Relaxed point defects in HfO2 (P21/c)

Each is one defect in a periodic cell, named by the atoms that it adds and removes. Nearby atoms may have rearranged, and its site needn't be the most stable one. Unless it was free, the lattice is the bulk crystal's, which may come from another functional.

I in place of one Hf atom (Hf23IO48, charge -1), loosely relaxed in HSE06:
72
Lattice="5.9795 -5.1809 -5.2321 5.9795 5.1809 -5.2321 3.3849 0 10.4436" pbc="T T T"
O 8.444 0.828 -7.039
Hf 10.259 -0.199 -6.821
Hf 7.33 -2.729 -6.361
Hf 7.305 2.332 -6.335
O 9.03 -1.683 -6.018
O 10.858 1.24 -5.299
O 6.092 3.77 -5.19
O 6.219 -1.263 -5.125
O 11.365 -1.239 -5.096
O 8.039 1.759 -4.419
O 7.99 -3.208 -4.313
Hf 9.828 2.746 -4.175
Hf 9.82 -2.305 -4.14
Hf 6.878 0.205 -3.715
Hf 11.992 0.235 -3.702
O 8.645 -0.792 -3.43
O 5.302 1.248 -2.756
O 10.428 1.337 -2.72
O 5.123 -3.731 -2.594
O 5.836 -1.319 -2.518
O 10.906 -1.32 -2.497
O 5.63 3.677 -2.434
O 2.558 0.942 -1.841
O 7.612 0.874 -1.816
O 12.729 0.875 -1.818
O 7.675 -4.294 -1.631
Hf 14.412 -0.239 -1.565
Hf 4.235 -0.238 -1.548
Hf 9.321 -0.206 -1.528
Hf 6.449 -2.857 -1.13
Hf 6.422 2.356 -1.092
O 3.038 -1.736 -0.796
O 8.159 -1.703 -0.811
O 8.16 3.427 -0.813
O 4.845 1.26 -0.112
O 9.983 1.267 -0.124
O 5.347 -1.251 0.1
O 10.457 -1.251 0.113
O 7.163 1.719 0.82
O 12.292 1.717 0.789
O 7.148 -3.408 0.851
I 1.293 0.123 0.944
Hf 8.879 -2.368 1.067
Hf 8.889 2.793 1.068
Hf 5.986 0.204 1.536
Hf 11.122 0.223 1.51
O 2.747 -0.851 1.831
O 7.721 -0.857 1.807
O 12.799 -0.886 1.782
O 7.732 4.323 1.792
O 9.575 -3.845 2.462
O 9.539 1.334 2.476
O 4.435 1.353 2.494
O 4.946 -1.341 2.731
O 10.016 -1.328 2.714
O 10.037 3.845 2.719
O 6.735 0.868 3.414
Hf 8.442 -0.224 3.701
Hf 3.324 -0.188 3.76
Hf 5.582 -2.792 4.147
Hf 5.563 2.373 4.14
O 7.281 -1.71 4.435
O 7.229 3.476 4.412
O 9.103 -3.888 5.012
O 9.129 1.216 5.092
O 4.023 1.264 5.129
O 4.477 -1.252 5.352
O 6.323 1.684 6.002
Hf 8.066 -2.414 6.343
Hf 8.004 2.781 6.342
Hf 5.147 0.213 6.764
O 6.851 -0.912 7.056

I in place of one Hf atom (Hf23IO48, charge -2, atomic moments summing to 0.8 μB), loosely relaxed in HSE06:
72
Lattice="5.9795 -5.1809 -5.2321 5.9795 5.1809 -5.2321 3.3849 0 10.4436" pbc="T T T"
O 8.454 0.859 -7.122
Hf 10.23 -0.181 -6.834
Hf 7.284 -2.745 -6.357
Hf 7.279 2.336 -6.345
O 9.011 -1.641 -6.039
O 10.871 1.239 -5.305
O 6.127 3.754 -5.276
O 6.195 -1.234 -5.139
O 11.368 -1.22 -5.094
O 8.099 1.564 -4.572
O 7.972 -3.135 -4.407
Hf 9.821 -2.269 -4.175
Hf 9.776 2.712 -4.177
Hf 6.864 0.2 -3.731
Hf 12.017 0.231 -3.681
O 8.63 -0.822 -3.395
O 8.317 3.568 -3.015
O 5.32 1.264 -2.782
O 10.447 1.34 -2.727
O 5.157 -3.727 -2.6
O 5.843 -1.313 -2.508
O 10.907 -1.302 -2.495
O 5.586 3.702 -2.432
O 2.515 0.896 -1.792
O 7.642 0.914 -1.839
O 12.734 0.893 -1.809
O 7.72 -4.253 -1.627
Hf 4.232 -0.228 -1.545
Hf 9.317 -0.205 -1.528
Hf 14.473 -0.21 -1.504
Hf 6.421 -2.833 -1.121
Hf 6.476 2.411 -1.13
O 3.038 -1.759 -0.804
O 8.134 -1.677 -0.794
O 8.101 3.564 -0.609
O 4.886 1.295 -0.16
O 9.98 1.282 -0.131
O 10.439 -1.253 0.104
O 5.323 -1.246 0.101
O 7.164 -3.423 0.837
O 7.186 1.713 0.806
O 12.295 1.73 0.761
Hf 8.877 -2.359 1.066
Hf 8.891 2.825 1.122
I 1.783 0.092 1.233
Hf 5.979 0.243 1.502
Hf 11.123 0.234 1.493
O 12.796 -0.861 1.747
O 7.689 -0.867 1.803
O 7.723 4.309 1.88
O 9.592 -3.843 2.426
O 9.522 1.332 2.486
O 4.435 1.384 2.456
O 4.874 -1.29 2.69
O 9.991 -1.318 2.7
O 10.064 3.856 2.677
O 6.727 0.894 3.392
Hf 8.428 -0.214 3.692
Hf 3.343 -0.246 3.777
Hf 5.587 -2.793 4.133
Hf 5.569 2.391 4.139
O 7.24 -1.667 4.418
O 7.203 3.523 4.432
O 9.05 -3.796 4.936
O 4.035 1.245 5.106
O 9.098 1.218 5.083
O 4.495 -1.255 5.335
O 6.332 1.71 6.01
Hf 8.098 -2.45 6.31
Hf 8.049 2.832 6.302
Hf 5.178 0.216 6.751
O 6.879 -0.899 7.047

I in place of one Hf atom (Hf23IO48, charge -3), loosely relaxed in HSE06:
72
Lattice="5.9795 -5.1809 -5.2321 5.9795 5.1809 -5.2321 3.3849 0 10.4436" pbc="T T T"
O 8.45 0.837 -7.135
Hf 10.245 -0.171 -6.847
Hf 7.296 -2.764 -6.356
Hf 7.286 2.335 -6.356
O 9.021 -1.631 -6.065
O 10.849 1.246 -5.286
O 6.097 3.725 -5.312
O 6.214 -1.258 -5.139
O 11.385 -1.2 -5.113
O 8.094 1.547 -4.6
O 8.061 -3.192 -4.464
Hf 9.852 -2.246 -4.198
Hf 9.754 2.73 -4.173
Hf 6.863 0.193 -3.742
Hf 12.024 0.257 -3.673
O 8.627 -0.835 -3.404
O 8.311 3.407 -2.937
O 5.322 1.263 -2.797
O 10.436 1.351 -2.722
O 5.165 -3.723 -2.602
O 5.839 -1.316 -2.52
O 10.914 -1.267 -2.501
O 5.581 3.699 -2.447
O 2.52 0.885 -1.814
O 7.626 0.874 -1.831
O 12.709 0.877 -1.771
Hf 4.23 -0.228 -1.564
Hf 9.319 -0.206 -1.532
Hf 14.468 -0.209 -1.495
O 7.587 -4.316 -1.307
Hf 6.5 2.414 -1.155
Hf 6.387 -2.809 -1.073
O 3.075 -1.82 -0.888
O 8.142 -1.698 -0.8
O 8.092 3.539 -0.578
O 4.898 1.311 -0.18
O 9.972 1.282 -0.133
O 5.314 -1.221 0.094
O 10.438 -1.246 0.095
O 7.175 1.731 0.818
O 12.281 1.754 0.765
O 7.081 -3.287 0.984
Hf 8.868 -2.354 1.075
Hf 8.894 2.829 1.125
I 1.998 0.028 1.26
Hf 11.13 0.235 1.482
Hf 5.969 0.254 1.511
O 12.812 -0.847 1.719
O 7.721 -0.804 1.78
O 7.738 4.345 1.872
O 9.59 -3.846 2.427
O 9.53 1.336 2.488
O 4.472 1.454 2.463
O 4.881 -1.267 2.675
O 9.995 -1.327 2.693
O 10.073 3.862 2.667
O 6.732 0.888 3.405
Hf 3.221 -0.227 3.746
Hf 8.432 -0.216 3.685
Hf 5.564 -2.766 4.118
Hf 5.557 2.392 4.131
O 7.251 -1.683 4.391
O 7.186 3.521 4.413
O 9.055 -3.799 4.943
O 9.092 1.194 5.081
O 4.024 1.253 5.103
O 4.486 -1.256 5.324
O 6.321 1.72 6.006
Hf 8.099 -2.457 6.305
Hf 8.051 2.828 6.28
Hf 5.168 0.212 6.724
O 6.891 -0.878 7.007
